Relaxed surfaces of TaSn2 (Fddd)

Miller indices refer to the conventional cell with roughly a = 5.6 Å, b = 9.8 Å, c = 19.2 Å. A slab's termination, or an adsorbate's site, needn't be the most stable one. Unless it was free, the lattice is the bulk crystal's, which may come from another functional.

A (011) slab (16 Sn and 8 Ta atoms), relaxed in RPBE:
24
Lattice="5.748 0 0 0 10.9574 0 0 0 22.3099" pbc="T T F"
Sn 5.033 2.892 7.499
Sn 3.589 8.371 7.499
Ta 2.197 2.552 7.992
Ta 0.677 8.031 7.992
Sn 2.045 5.426 8.062
Sn 0.829 10.904 8.062
Sn 3.655 0.709 9.541
Sn 4.967 6.188 9.541
Ta 3.537 3.736 10.049
Ta 5.085 9.214 10.049
Sn 0.686 3.042 10.452
Sn 2.188 8.521 10.452
Sn 0.686 0.189 11.858
Sn 2.188 5.668 11.858
Ta 5.085 4.975 12.261
Ta 3.537 10.453 12.261
Sn 3.655 2.522 12.769
Sn 4.967 8.001 12.769
Sn 0.829 3.285 14.248
Sn 2.045 8.763 14.248
Ta 2.197 0.679 14.317
Ta 0.677 6.158 14.317
Sn 5.033 0.339 14.811
Sn 3.589 5.818 14.811

A (011) slab with O added as an adsorbate (1 O, 32 Sn and 16 Ta atoms), relaxed in RPBE with the first 24 atoms held:
49
Lattice="-11.496 0 0 -5.748 -10.9574 0 0 0 22.3099" pbc="T T F"
Sn -12.211 -8.065 6.249
Sn -6.463 -8.065 6.249
Sn -7.907 -2.586 6.249
Sn -2.159 -2.586 6.249
Ta -15.047 -8.405 6.742
Ta -9.299 -8.405 6.742
Ta -10.819 -2.926 6.742
Ta -5.071 -2.926 6.742
Sn -9.451 -5.532 6.812
Sn -3.703 -5.532 6.812
Sn -10.667 -0.053 6.812
Sn -4.919 -0.053 6.812
Sn -13.589 -10.248 8.291
Sn -7.841 -10.248 8.291
Sn -12.277 -4.77 8.291
Sn -6.529 -4.77 8.291
Ta -13.707 -7.222 8.799
Ta -7.959 -7.222 8.799
Ta -12.159 -1.743 8.799
Ta -6.411 -1.743 8.799
Sn -10.81 -7.915 9.202
Sn -5.062 -7.915 9.202
Sn -9.308 -2.437 9.202
Sn -3.56 -2.437 9.202
Sn -3.627 -5.223 10.499
Sn -16.562 -10.768 10.594
Sn -10.813 -10.774 10.607
Sn -9.346 -5.314 10.573
Ta -6.457 -5.982 10.998
Ta -7.962 -0.496 11.005
Ta -2.21 -0.521 11.018
Ta -12.188 -5.991 11.067
Sn -7.832 -8.481 11.473
Sn -13.636 -8.429 11.497
Sn -12.246 -2.973 11.471
Sn -6.554 -2.964 11.496
Sn -10.613 -7.698 12.848
Sn -5.009 -7.695 12.959
Sn -9.397 -2.157 13.029
Sn -3.681 -2.228 12.992
Ta -15.062 -10.277 13.068
Ta -9.309 -10.297 13.066
Ta -5.133 -4.801 13.081
Sn -13.843 -5.438 13.326
Ta -10.809 -4.708 13.324
Sn -6.473 -10.667 13.573
Sn -12.227 -10.608 13.568
Sn -7.917 -5.172 13.566
O -11.771 -4.566 14.814

A (011) slab (32 Sn and 16 Ta atoms), relaxed in RPBE with the first 24 atoms held:
48
Lattice="-11.496 0 0 -5.748 -10.9574 0 0 0 22.3099" pbc="T T F"
Sn -12.211 -8.065 6.249
Sn -6.463 -8.065 6.249
Sn -7.907 -2.586 6.249
Sn -2.159 -2.586 6.249
Ta -15.047 -8.405 6.742
Ta -9.299 -8.405 6.742
Ta -10.819 -2.926 6.742
Ta -5.071 -2.926 6.742
Sn -9.451 -5.532 6.812
Sn -3.703 -5.532 6.812
Sn -10.667 -0.053 6.812
Sn -4.919 -0.053 6.812
Sn -13.589 -10.248 8.291
Sn -7.841 -10.248 8.291
Sn -12.277 -4.77 8.291
Sn -6.529 -4.77 8.291
Ta -13.707 -7.222 8.799
Ta -7.959 -7.222 8.799
Ta -12.159 -1.743 8.799
Ta -6.411 -1.743 8.799
Sn -10.81 -7.915 9.202
Sn -5.062 -7.915 9.202
Sn -9.308 -2.437 9.202
Sn -3.56 -2.437 9.202
Sn -16.556 -10.766 10.6
Sn -10.808 -10.767 10.601
Sn -9.31 -5.29 10.601
Sn -3.561 -5.289 10.602
Ta -12.159 -5.985 11.007
Ta -6.41 -5.983 11.007
Ta -7.959 -0.506 11.007
Ta -2.211 -0.505 11.007
Sn -13.588 -8.439 11.515
Sn -7.838 -8.439 11.515
Sn -12.279 -2.961 11.514
Sn -6.53 -2.96 11.515
Sn -10.666 -7.672 13.001
Sn -4.919 -7.671 13.002
Sn -9.452 -2.194 13.001
Sn -3.703 -2.193 13
Ta -15.044 -10.282 13.066
Ta -9.295 -10.283 13.067
Ta -10.821 -4.804 13.066
Ta -5.074 -4.803 13.067
Sn -12.207 -10.621 13.56
Sn -6.458 -10.622 13.56
Sn -13.658 -5.142 13.561
Sn -7.911 -5.138 13.559
